Relaxed structures from a DFT study of these cases:
- W in place of one Rh atom in the top plane of the Rh(100) surface
- W in place of one Rh atom 1.8 Å below the Rh(100) surface
- W in place of one Rh atom 3.7 Å below the Rh(100) surface

They can include metastable forms, forms that only their symmetry keeps from distorting, and reference structures, such as a clean host or a free molecule. Many lattices were held, and may come from another functional. Learned potentials proposed many of the starting structures, and made any amorphous part.

A slab (47 Rh and 1 W atoms), relaxed in rev-vdW-DF2 with the first 16 atoms held:
48
Lattice="7.6136 0 0 0 7.6136 0 0 0 23" pbc="T T F"
Rh 1.903 0 5.5
Rh 5.71 0 5.5
Rh 0 1.903 5.5
Rh 3.807 1.903 5.5
Rh 1.903 3.807 5.5
Rh 5.71 3.807 5.5
Rh 0 5.71 5.5
Rh 3.807 5.71 5.5
Rh 0 0 7.403
Rh 3.807 0 7.403
Rh 1.903 1.903 7.403
Rh 5.71 1.903 7.403
Rh 0 3.807 7.403
Rh 3.807 3.807 7.403
Rh 1.903 5.71 7.403
Rh 5.71 5.71 7.403
Rh 1.903 0.001 9.299
Rh 5.71 0.005 9.295
Rh 3.812 1.903 9.295
Rh 7.609 1.903 9.295
Rh 1.903 3.806 9.299
Rh 5.71 3.802 9.295
Rh -0.001 5.71 9.299
Rh 3.807 5.71 9.299
Rh 3.81 0.003 11.216
Rh 7.611 0.003 11.216
Rh 1.904 1.903 11.177
Rh 5.71 1.904 11.235
Rh 3.81 3.804 11.216
Rh 7.611 3.804 11.216
Rh 1.904 5.71 11.208
Rh 5.71 5.71 11.177
Rh 5.71 0 13.132
Rh 0 1.903 13.132
Rh 3.807 1.904 13.132
Rh 1.904 3.811 13.135
Rh 5.71 3.807 13.131
Rh 0.004 5.71 13.135
Rh 3.803 5.71 13.135
Rh 1.904 7.61 13.135
W 1.903 5.711 14.895
Rh 1.904 1.904 14.962
Rh 5.71 1.904 14.977
Rh 0.041 3.848 14.983
Rh 3.766 3.848 14.983
Rh 5.71 5.71 14.962
Rh 0.041 7.572 14.983
Rh 3.766 7.572 14.983

A slab (47 Rh and 1 W atoms), relaxed in rev-vdW-DF2 with the first 16 atoms held:
48
Lattice="7.6136 0 0 0 7.6136 0 0 0 23" pbc="T T F"
Rh 1.903 0 5.5
Rh 5.71 0 5.5
Rh 0 1.903 5.5
Rh 3.807 1.903 5.5
Rh 1.903 3.807 5.5
Rh 5.71 3.807 5.5
Rh 0 5.71 5.5
Rh 3.807 5.71 5.5
Rh 0 0 7.403
Rh 3.807 0 7.403
Rh 1.903 1.903 7.403
Rh 5.71 1.903 7.403
Rh 0 3.807 7.403
Rh 3.807 3.807 7.403
Rh 1.903 5.71 7.403
Rh 5.71 5.71 7.403
Rh 1.903 0 9.299
Rh 5.711 0 9.299
Rh 0 1.903 9.297
Rh 3.807 1.903 9.271
Rh 1.903 3.806 9.299
Rh 5.711 3.807 9.299
Rh 0 5.71 9.271
Rh 3.807 5.71 9.299
Rh 0 0.011 11.228
Rh 3.807 0.002 11.216
Rh 1.893 1.903 11.228
Rh 5.721 1.903 11.228
Rh 0 3.796 11.228
Rh 3.807 3.805 11.216
Rh 1.901 5.71 11.216
Rh 5.712 5.71 11.216
Rh 1.895 0.008 13.117
Rh 5.718 0.008 13.117
Rh 3.807 1.903 13.132
Rh 1.896 3.799 13.117
Rh 5.718 3.799 13.117
Rh 0 5.71 13.132
Rh 3.807 5.71 13.108
W 0 1.903 13.195
Rh 3.807 3.826 14.947
Rh 1.923 5.71 14.947
Rh 5.691 5.71 14.947
Rh 3.807 7.594 14.947
Rh 1.905 1.903 14.961
Rh 5.709 1.903 14.961
Rh 0 3.808 14.961
Rh 0 7.612 14.961

A slab (47 Rh and 1 W atoms), relaxed in rev-vdW-DF2 with the first 16 atoms held:
48
Lattice="7.6136 0 0 0 7.6136 0 0 0 23" pbc="T T F"
Rh 1.903 0 5.5
Rh 5.71 0 5.5
Rh 0 1.903 5.5
Rh 3.807 1.903 5.5
Rh 1.903 3.807 5.5
Rh 5.71 3.807 5.5
Rh 0 5.71 5.5
Rh 3.807 5.71 5.5
Rh 0 0 7.403
Rh 3.807 0 7.403
Rh 1.903 1.903 7.403
Rh 5.71 1.903 7.403
Rh 0 3.807 7.403
Rh 3.807 3.807 7.403
Rh 1.903 5.71 7.403
Rh 5.71 5.71 7.403
Rh 1.904 0 9.303
Rh 5.709 0 9.303
Rh 0 1.912 9.316
Rh 3.807 1.903 9.303
Rh 1.894 3.807 9.317
Rh 5.719 3.807 9.316
Rh 0 5.701 9.316
Rh 3.807 5.711 9.303
Rh 0 0 11.23
Rh 3.807 0 11.23
Rh 1.899 1.907 11.228
Rh 5.714 1.907 11.228
W 0 3.807 11.214
Rh 3.807 3.807 11.23
Rh 1.899 5.706 11.228
Rh 5.714 5.706 11.227
Rh 1.897 0 13.142
Rh 5.717 0 13.142
Rh 0 1.924 13.127
Rh 3.807 1.91 13.142
Rh 1.883 3.807 13.128
Rh 5.731 3.807 13.127
Rh 0 5.69 13.127
Rh 3.807 5.703 13.142
Rh 0 0 15.006
Rh 3.807 0 14.956
Rh 1.905 1.901 14.97
Rh 5.708 1.901 14.97
Rh 0 3.807 14.976
Rh 3.807 3.807 15.006
Rh 1.905 5.712 14.97
Rh 5.708 5.712 14.97
